Relaxed point defects in Hf2Cu3Ni4 (C2/m)

Each is one defect in a periodic cell, named by the atoms that it adds and removes. Nearby atoms may have rearranged, and its site needn't be the most stable one. Unless it was free, the lattice is the bulk crystal's, which may come from another functional.

One Hf vacancy (Cu24Hf15Ni32), relaxed in r2SCAN:
71
Lattice="7.5523 0 5.9076 -1.7494 -8.2336 6.0968 1.7494 -8.2336 -6.0968" pbc="T T T"
Ni 1.76 -9.554 -3.963
Ni 1.744 -6.913 -3.953
Ni 2.214 -10.992 -2.177
Ni 4.524 -9.567 -2.176
Ni 4.587 -6.873 -2.183
Ni 2.276 -5.498 -2.144
Hf 6.874 -8.235 -1.888
Cu 2.31 -8.205 -1.762
Cu 9.265 -8.235 -0.179
Cu 5.699 -10.321 -0.117
Cu 3.242 -10.195 -0.119
Cu 4.588 -8.234 -0.107
Cu 3.474 -6.159 -0.085
Cu 5.793 -6.174 -0.112
Cu 1.137 -14.409 0.01
Cu 2.198 -12.271 -0.047
Cu 0.156 -8.324 -0.022
Cu 1.157 -6.184 -0.037
Cu 2.304 -4.111 -0.042
Cu 1.14 -2.046 0.012
Hf 4.673 -12.33 1.646
Hf 6.965 -8.258 1.58
Hf 2.368 -8.213 1.682
Hf 0.054 -4.113 1.74
Hf 4.707 -4.123 1.658
Hf 0.038 -12.386 1.773
Ni 6.967 -10.995 1.96
Ni 4.596 -9.6 1.993
Ni 4.653 -6.895 2.015
Ni 6.975 -5.487 1.981
Ni 2.353 -13.669 2.057
Ni 2.263 -10.989 2.051
Ni 0.072 -9.574 2.134
Ni 0.045 -6.897 2.104
Ni 2.339 -5.454 2.06
Ni 2.37 -2.776 2.065
Ni 7.637 -9.566 3.805
Ni 7.573 -6.947 3.811
Ni 5.161 -13.688 3.856
Ni 5.237 -10.968 3.867
Ni 2.856 -9.573 3.9
Ni 2.851 -6.891 3.898
Ni 5.191 -5.486 3.863
Ni 5.136 -2.773 3.866
Ni 0.496 -11.01 3.964
Ni 0.491 -5.452 3.958
Hf 7.464 -12.363 4.151
Hf 2.824 -12.315 4.25
Hf 5.183 -8.249 4.215
Hf 7.452 -4.132 4.175
Hf 0.488 -8.234 4.33
Hf 2.785 -4.119 4.269
Cu 6.567 -10.341 5.934
Cu 6.391 -6.243 5.93
Cu 6.365 -14.419 5.958
Cu 5.238 -12.338 5.963
Cu 1.746 -10.296 6.033
Cu 4.124 -10.259 5.987
Cu 2.88 -8.227 6.014
Cu 4.05 -6.183 5.989
Cu 1.71 -6.137 6.028
Cu 5.206 -4.13 5.961
Cu 6.336 -2.053 5.956
Hf 5.316 -8.248 7.691
Hf 0.583 -8.222 7.859
Ni 5.293 -11.01 8.059
Ni 2.926 -9.572 8.112
Ni 2.907 -6.887 8.113
Ni 5.25 -5.468 8.055
Ni 5.733 -9.584 9.913
Ni 5.742 -6.897 9.901

One Ni vacancy (Cu24Hf16Ni31), relaxed in r2SCAN:
71
Lattice="7.5523 0 5.9076 -1.7494 -8.2336 6.0968 1.7494 -8.2336 -6.0968" pbc="T T T"
Cu 1.762 -8.23 -6.067
Ni 1.798 -9.602 -3.99
Ni 2.289 -11.007 -2.151
Ni 4.602 -9.574 -2.209
Ni 4.598 -6.891 -2.212
Ni 2.278 -5.53 -2.219
Hf 6.915 -8.234 -1.869
Hf 2.238 -8.214 -1.809
Cu 3.486 -10.287 -0.072
Cu 5.815 -10.285 -0.119
Cu 4.651 -8.233 -0.098
Cu 3.487 -6.178 -0.086
Cu 5.82 -6.181 -0.117
Cu 2.317 -4.126 -0.072
Cu 1.159 -14.411 -0.007
Cu 2.322 -12.352 -0.046
Cu 1.163 -10.287 -0.031
Cu 1.16 -6.182 -0.047
Cu 1.165 -2.058 -0.025
Hf 4.719 -12.345 1.642
Hf 7.069 -8.21 1.603
Hf 4.718 -4.121 1.637
Hf 0.07 -12.36 1.737
Hf 2.394 -8.237 1.681
Hf 0.071 -4.127 1.736
Ni 7.017 -10.999 1.967
Ni 4.709 -9.569 2.013
Ni 4.69 -6.891 2.012
Ni 2.367 -5.462 2.047
Ni 7.006 -5.461 1.975
Ni 2.386 -13.694 2.05
Ni 2.356 -11.004 2.059
Ni 0.036 -9.583 2.106
Ni 0.043 -6.891 2.111
Ni 2.373 -2.775 2.052
Ni 5.186 -13.691 3.848
Ni 7.521 -9.553 3.785
Ni 7.45 -6.891 3.823
Ni 5.195 -2.768 3.847
Ni 0.535 -11.006 3.934
Ni 5.183 -11.012 3.851
Ni 2.863 -9.582 3.892
Ni 2.857 -6.886 3.889
Ni 0.533 -5.45 3.936
Ni 5.18 -5.456 3.854
Hf 7.484 -12.347 4.176
Hf 5.152 -8.236 4.218
Hf 7.485 -4.12 4.173
Hf 2.824 -12.361 4.264
Hf 0.509 -8.232 4.318
Hf 2.836 -4.114 4.265
Cu 6.391 -10.295 5.926
Cu 7.546 -8.234 5.913
Cu 6.392 -2.049 5.936
Cu 6.399 -14.417 5.963
Cu 5.232 -12.357 5.961
Cu 1.74 -10.3 6.019
Cu 4.065 -10.297 5.983
Cu 2.901 -8.237 6.001
Cu 1.734 -6.179 6.021
Cu 4.059 -6.173 5.982
Cu 6.383 -6.169 5.959
Cu 5.226 -4.111 5.958
Hf 5.292 -8.233 7.696
Hf 0.654 -8.229 7.78
Ni 5.271 -11.004 8.063
Ni 2.927 -9.573 8.111
Ni 2.942 -6.894 8.114
Ni 5.263 -5.458 8.078
Ni 5.769 -9.578 9.894
Ni 5.767 -6.886 9.915

One Cu vacancy (Cu23Hf16Ni32), relaxed in r2SCAN:
71
Lattice="7.5523 0 5.9076 -1.7494 -8.2336 6.0968 1.7494 -8.2336 -6.0968" pbc="T T T"
Ni 1.797 -9.57 -3.993
Ni 1.835 -6.898 -3.969
Ni 2.277 -11.014 -2.151
Ni 4.613 -9.584 -2.194
Ni 4.622 -6.885 -2.192
Ni 2.283 -5.461 -2.144
Hf 6.932 -8.221 -1.877
Hf 2.255 -8.234 -1.777
Cu 2.221 -12.428 -0.052
Cu 3.48 -10.332 -0.071
Cu 5.814 -10.292 -0.118
Cu 4.656 -8.24 -0.094
Cu 3.516 -6.169 -0.068
Cu 5.885 -6.199 -0.118
Cu 1.156 -10.304 -0.028
Cu 1.163 -6.175 -0.024
Cu 2.329 -4.118 -0.045
Cu 1.17 -2.046 -0.02
Hf 4.695 -12.364 1.64
Hf 7.07 -8.223 1.588
Hf 4.73 -4.117 1.647
Hf 2.403 -8.24 1.682
Hf 0.071 -4.116 1.73
Hf 0.059 -12.336 1.755
Ni 2.359 -11.025 2.048
Ni 7.014 -11 1.958
Ni 4.691 -9.582 2.009
Ni 4.713 -6.893 2.009
Ni 7.059 -5.461 1.958
Ni 2.303 -13.706 2.059
Ni 0.038 -9.576 2.103
Ni 0.042 -6.889 2.097
Ni 2.379 -5.463 2.056
Ni 2.372 -2.783 2.067
Ni 5.185 -11.013 3.841
Ni 7.505 -9.568 3.794
Ni 7.498 -6.888 3.805
Ni 5.233 -13.711 3.859
Ni 0.538 -11.008 3.946
Ni 2.863 -9.591 3.888
Ni 2.819 -6.89 3.902
Ni 0.49 -5.452 3.922
Ni 5.165 -5.457 3.851
Ni 5.187 -2.768 3.852
Hf 7.485 -12.332 4.149
Hf 5.147 -8.233 4.214
Hf 7.475 -4.111 4.178
Hf 2.842 -12.367 4.256
Hf 0.517 -8.248 4.294
Hf 2.808 -4.127 4.272
Cu 6.565 -14.352 5.933
Cu 6.383 -10.282 5.93
Cu 7.549 -8.232 5.906
Cu 6.361 -6.181 5.928
Cu 6.398 -2.019 5.932
Cu 5.253 -12.357 5.955
Cu 1.745 -10.302 6.028
Cu 4.064 -10.292 5.979
Cu 2.875 -8.227 6.002
Cu 1.564 -6.232 6.024
Cu 3.993 -6.152 5.979
Cu 5.222 -4.11 5.954
Cu -1.645 -8.156 6.101
Hf 5.286 -8.217 7.701
Hf 0.644 -8.252 7.808
Ni 5.265 -10.994 8.069
Ni 2.943 -9.571 8.116
Ni 2.895 -6.873 8.098
Ni 5.255 -5.465 8.052
Ni 5.77 -9.56 9.909
Ni 5.825 -6.878 9.898
